Relaxed point defects in CdZnGe2As4 (I-4)

Each is one defect in a periodic cell, named by the atoms that it adds and removes. Nearby atoms may have rearranged, and its site needn't be the most stable one. Unless it was free, the lattice is the bulk crystal's, which may come from another functional.

S in place of one As atom (As23Cd6Ge12SZn6, charge -1), loosely relaxed in r2SCAN:
48
Lattice="2.9088 -8.7263 -5.6449 2.9088 8.7263 -5.6449 8.7263 -2.9088 5.6449" pbc="T T T"
Zn 5.729 -2.876 -8.514
Zn 5.771 2.897 -8.398
As 7.253 -1.479 -7.199
As 4.401 -4.409 -7.089
As 4.479 1.349 -6.985
Ge 5.985 -0.123 -5.679
Ge 5.763 -5.818 -5.62
Cd 8.784 -2.934 -5.636
Cd 2.934 -2.828 -5.599
Cd 2.924 2.982 -5.601
Ge 5.76 5.86 -5.636
S 7.601 0.971 -4.504
As 7.163 -4.413 -4.174
As 12.998 -4.398 -4.2
As 10.334 -1.407 -4.162
As 4.401 -7.188 -4.112
As 4.514 -1.321 -4.122
As 4.39 4.554 -4.146
Ge 5.833 2.805 -3.071
Zn 8.764 -5.784 -2.872
Ge 5.826 -8.733 -2.849
Ge 5.817 -2.92 -2.789
Ge 11.696 -2.902 -2.792
Zn 8.804 -0.089 -2.819
Zn 2.925 0.078 -2.781
Zn 8.676 5.83 -2.787
As 10.122 -10.089 -1.477
As 7.407 -7.365 -1.533
As 10.109 -4.243 -1.455
As 1.527 -1.51 -1.513
As 10.099 1.542 -1.492
As 4.248 1.668 -1.48
As 7.29 4.256 -1.527
As 4.259 -4.275 -1.409
As 7.313 -1.506 -1.448
Cd 5.903 -5.823 -0.073
Cd 5.747 0.1 -0.056
Ge 8.712 2.962 -0.06
Ge 8.755 -8.714 -0.008
Ge 8.712 -2.871 0.006
Cd 0.029 0.018 -0.005
As 4.294 -1.489 1.43
As 7.366 1.552 1.421
As 10.121 -7.318 1.479
As 7.336 -4.274 1.479
As 10.089 -1.483 1.478
Ge 8.718 -5.812 2.809
Ge 8.713 0.041 2.817

S in place of one As atom (As23Cd6Ge12SZn6, atomic moments summing to 0.6 μB), loosely relaxed in r2SCAN:
48
Lattice="2.9088 -8.7263 -5.6449 2.9088 8.7263 -5.6449 8.7263 -2.9088 5.6449" pbc="T T T"
Zn 5.786 -2.9 -8.476
Zn 5.809 2.901 -8.451
As 7.263 -1.439 -7.154
As 4.426 -4.435 -7.099
As 4.47 1.353 -7.056
Ge 5.89 -0.11 -5.682
Cd 8.742 2.856 -5.652
Ge 5.801 -5.823 -5.642
Cd 2.923 -2.878 -5.622
Cd 8.75 -2.913 -5.581
Ge 5.78 5.839 -5.649
S 7.255 1.175 -4.304
As 4.435 -7.203 -4.154
As 7.172 -4.438 -4.163
As 13.015 -4.419 -4.172
As 10.315 -1.383 -4.163
As 4.394 4.482 -4.192
As 4.478 -1.371 -4.138
Zn 8.743 -0.026 -2.876
Ge 5.823 2.952 -2.869
Ge 5.832 -8.732 -2.844
Zn 8.737 -5.813 -2.832
Ge 5.813 -2.939 -2.794
Ge 11.664 -2.915 -2.801
Zn 2.913 0.047 -2.817
Zn 8.717 5.834 -2.811
As 10.131 -10.094 -1.476
As 7.364 -7.373 -1.48
As 10.109 -4.272 -1.458
As 1.523 -1.525 -1.5
As 7.327 -1.524 -1.482
As 10.08 1.541 -1.502
As 4.288 1.586 -1.472
As 4.269 -4.298 -1.419
As 7.349 4.314 -1.446
Ge 8.755 -8.73 -0.011
Ge 8.708 -2.899 -0.014
Cd 0.016 0.001 -0.002
Cd 5.8 0.031 -0.018
Cd 11.617 0.012 -0.009
Ge 8.728 2.928 -0.01
As 4.284 -1.516 1.449
As 10.111 -7.332 1.474
As 7.328 -4.298 1.468
As 10.081 -1.511 1.463
As 7.36 1.533 1.457
Ge 8.72 -5.818 2.807
Ge 8.729 0.019 2.817

S in place of one As atom (As47Cd12Ge24SZn12, charge +1), relaxed in r2SCAN:
96
Lattice="-8.7263 -8.7263 -5.6449 8.7263 -8.7263 -5.6449 5.8175 -5.8175 11.2898" pbc="T T T"
As 1.537 -15.939 -9.835
Zn 0.012 -14.537 -8.484
As 1.417 -18.822 -7.099
As -1.377 -16.06 -7.111
As -4.433 -13.001 -7.112
As 1.382 -13.023 -7.089
Ge 5.805 -11.649 -5.654
Cd 2.908 -14.568 -5.624
Ge 0.008 -11.622 -5.648
Cd -2.907 -8.725 -5.644
Cd 2.925 -8.732 -5.643
As 4.445 -18.845 -4.204
S 1.245 -16.074 -4.172
As -1.366 -13.033 -4.206
As 4.441 -13.033 -4.164
As -4.445 -10.254 -4.182
As 7.172 -10.262 -4.18
As 1.367 -10.237 -4.179
As -1.379 -7.202 -4.17
As 4.459 -7.19 -4.186
Zn 2.927 -17.459 -2.832
Ge -0.024 -14.504 -2.791
Ge 5.828 -14.546 -2.822
Zn -2.907 -11.642 -2.819
Zn 2.918 -11.611 -2.833
Zn 8.711 -11.633 -2.808
Ge -5.811 -8.723 -2.833
Ge 0.001 -8.715 -2.819
Ge 5.825 -8.724 -2.827
Zn -2.922 -5.815 -2.806
Zn 2.91 -5.815 -2.824
As 4.3 -21.734 -1.47
As -1.502 -15.939 -1.466
As 4.288 -15.913 -1.488
As 1.551 -13.185 -1.483
As 7.34 -13.189 -1.454
As -1.514 -10.097 -1.478
As 4.306 -10.085 -1.468
As 1.526 -7.353 -1.469
As -1.518 -4.282 -1.464
As -4.308 -7.371 -1.449
Ge 2.922 -20.35 -0.015
Cd 5.811 -17.461 -0.018
Ge 2.921 -14.556 0.009
Ge 8.724 -14.571 0.004
Ge -2.9 -14.543 -0.004
Cd -0.007 -11.648 -0.014
Cd 5.826 -11.627 -0.008
Ge 8.703 -8.761 -0.026
Ge -2.897 -8.735 -0.002
Ge 2.905 -8.729 -0.005
Cd 0.008 -5.815 0.004
Cd 5.786 -5.831 -0.001
Ge 2.906 -2.906 0.002
Cd -0.008 -0.017 -0.003
As 1.542 -10.13 1.448
As 4.277 -18.97 1.462
As 7.347 -15.952 1.469
As 1.542 -15.926 1.475
As -1.546 -13.153 1.462
As 4.288 -13.153 1.463
As 10.085 -13.177 1.465
As 7.369 -10.1 1.488
As -1.535 -7.345 1.462
As 4.26 -7.345 1.47
As 1.536 -4.283 1.479
Ge 2.911 -17.452 2.83
Ge 8.728 -17.471 2.832
Zn 11.646 -14.55 2.813
Zn -0.007 -14.535 2.827
Zn 5.823 -14.546 2.823
Ge 8.731 -11.652 2.832
Ge -2.914 -11.631 2.829
Ge 2.908 -11.64 2.822
Zn 0.008 -8.737 2.813
Zn 5.798 -8.722 2.827
Ge 2.899 -5.819 2.829
As 4.43 -16.082 4.177
As 10.25 -16.088 4.166
As 1.391 -13.006 4.178
As 7.206 -13.009 4.189
As -1.384 -10.267 4.169
As 4.428 -10.272 4.174
As 10.239 -10.254 4.16
As 1.391 -7.201 4.177
As 4.439 -4.464 4.167
Ge -0.002 -11.639 5.64
Cd 2.907 -8.738 5.65
Ge 5.809 -11.636 5.651
Cd 8.737 -8.743 5.676
Cd 2.918 -2.951 5.65
As 1.363 -10.258 7.11
As 7.176 -10.256 7.116
As 4.459 -7.214 7.098
Ge 5.818 -8.726 8.474
As 7.34 -7.359 9.819

S in place of one As atom (As23Cd6Ge12SZn6, charge +1), relaxed in HSE06:
48
Lattice="2.9088 -8.7263 -5.6449 2.9088 8.7263 -5.6449 8.7263 -2.9088 5.6449" pbc="T T T"
Zn 5.813 -2.9 -8.455
As 4.433 -4.455 -7.107
As 7.253 -1.356 -7.102
As 4.439 1.389 -7.112
Ge 5.835 -5.817 -5.67
Ge 5.791 -0.045 -5.678
Cd 2.916 -8.722 -5.64
Cd 2.932 -2.897 -5.636
Cd 8.747 -2.934 -5.639
Cd 8.726 2.886 -5.614
As 4.481 -7.205 -4.194
As 7.189 -4.441 -4.186
As 12.996 -4.425 -4.187
As 10.3 -1.388 -4.198
S 7.044 1.381 -4.188
As 4.462 4.424 -4.2
As 4.483 -1.388 -4.138
Zn 2.931 -5.807 -2.852
Ge 5.835 -8.714 -2.838
Zn 8.729 -5.819 -2.81
Ge 5.841 -2.941 -2.814
Ge 11.644 -2.915 -2.816
Zn 2.89 0.009 -2.832
Zn 8.742 0.003 -2.847
Ge 5.795 2.938 -2.803
As 10.132 -10.089 -1.467
As 10.131 -4.273 -1.459
As 1.514 -1.545 -1.466
As 7.326 -1.531 -1.485
As 4.322 1.516 -1.469
As 10.115 1.551 -1.492
As 7.364 4.256 -1.486
As 7.326 -7.367 -1.443
As 4.305 -4.289 -1.448
Ge 8.747 -8.727 -0.021
Ge 2.912 -2.906 -0.022
Ge 8.722 -2.907 -0.034
Cd 5.836 -0.009 0.026
Cd 11.61 -0.006 -0.006
Ge 8.731 2.891 -0.006
As 10.09 -7.329 1.456
As 7.37 -4.295 1.468
As 4.26 -1.523 1.463
As 10.066 -1.523 1.457
As 7.375 1.521 1.48
Ge 8.74 -5.815 2.809
Zn 5.831 -2.888 2.808
Ge 8.734 0 2.823

S in place of one As atom (As23Cd6Ge12SZn6, atomic moments summing to 0.6 μB), relaxed in HSE06:
48
Lattice="2.9088 -8.7263 -5.6449 2.9088 8.7263 -5.6449 8.7263 -2.9088 5.6449" pbc="T T T"
Zn 5.783 -2.905 -8.482
Zn 5.804 2.905 -8.442
As 7.269 -1.435 -7.158
As 4.418 -4.445 -7.093
As 4.46 1.338 -7.051
Ge 5.897 -0.112 -5.69
Cd 8.744 2.856 -5.655
Ge 5.791 -5.826 -5.636
Cd 2.923 -2.877 -5.62
Cd 8.745 -2.911 -5.579
Ge 5.781 5.835 -5.65
S 7.245 1.171 -4.335
As 7.157 -4.436 -4.166
As 13 -4.419 -4.183
As 10.33 -1.389 -4.161
As 4.411 4.473 -4.191
As 4.441 -7.206 -4.145
As 4.496 -1.372 -4.143
Zn 8.74 -0.028 -2.884
Ge 5.823 2.955 -2.851
Ge 5.833 -8.735 -2.844
Zn 8.738 -5.813 -2.83
Ge 5.815 -2.936 -2.795
Ge 11.667 -2.919 -2.802
Zn 2.914 0.049 -2.816
As 10.142 -10.082 -1.472
As 7.358 -7.387 -1.478
As 10.117 -4.258 -1.453
As 1.519 -1.537 -1.496
As 7.321 -1.532 -1.477
As 4.288 1.601 -1.461
As 10.087 1.551 -1.503
As 4.28 -4.283 -1.418
As 7.342 4.313 -1.438
Ge 8.755 -8.732 -0.011
Ge 8.706 -2.898 -0.013
Cd 0.018 0.002 0.001
Cd 5.801 0.035 -0.019
Cd 11.619 0.015 -0.008
Ge 8.723 2.926 -0.016
As 4.271 -1.513 1.441
As 10.095 -7.328 1.47
As 7.342 -4.301 1.465
As 10.069 -1.506 1.458
As 7.372 1.529 1.455
Ge 8.72 -5.816 2.807
Zn 5.81 -2.888 2.833
Ge 8.731 0.02 2.817

S in place of one As atom (As23Cd6Ge12SZn6, charge -1), relaxed in HSE06:
48
Lattice="2.9088 -8.7263 -5.6449 2.9088 8.7263 -5.6449 8.7263 -2.9088 5.6449" pbc="T T T"
Zn 5.743 -2.899 -8.525
Zn 5.766 2.902 -8.393
As 7.259 -1.485 -7.206
As 4.396 -4.42 -7.08
As 4.468 1.33 -6.986
Ge 5.982 -0.133 -5.696
Ge 5.751 -5.821 -5.605
Cd 8.777 -2.921 -5.617
Cd 2.933 -2.826 -5.597
Cd 2.923 2.981 -5.612
Ge 5.753 5.851 -5.633
S 7.609 0.941 -4.563
As 7.143 -4.408 -4.171
As 12.989 -4.408 -4.205
As 10.351 -1.404 -4.154
As 4.407 -7.193 -4.1
As 4.524 -1.318 -4.124
As 4.418 4.518 -4.141
Ge 5.864 2.783 -3.05
Zn 8.765 -5.785 -2.875
Ge 5.827 -8.738 -2.841
Ge 5.812 -2.914 -2.787
Ge 11.701 -2.906 -2.797
Zn 8.8 -0.08 -2.826
Zn 2.929 0.098 -2.77
Zn 8.671 5.834 -2.778
As 10.137 -10.073 -1.476
As 7.403 -7.376 -1.53
As 10.119 -4.231 -1.456
As 1.523 -1.519 -1.511
As 10.103 1.567 -1.492
As 4.253 1.701 -1.462
As 7.268 4.269 -1.508
As 4.265 -4.258 -1.409
As 7.304 -1.509 -1.445
Cd 5.898 -5.821 -0.078
Cd 5.744 0.103 -0.052
Ge 8.701 2.972 -0.066
Ge 8.755 -8.718 -0.01
Ge 8.711 -2.871 0.001
Cd 0.028 0.017 -0.002
As 4.275 -1.49 1.426
As 7.383 1.548 1.416
As 10.106 -7.312 1.471
As 7.342 -4.272 1.476
As 10.079 -1.477 1.467
Ge 8.719 -5.805 2.803
Ge 8.72 0.044 2.816
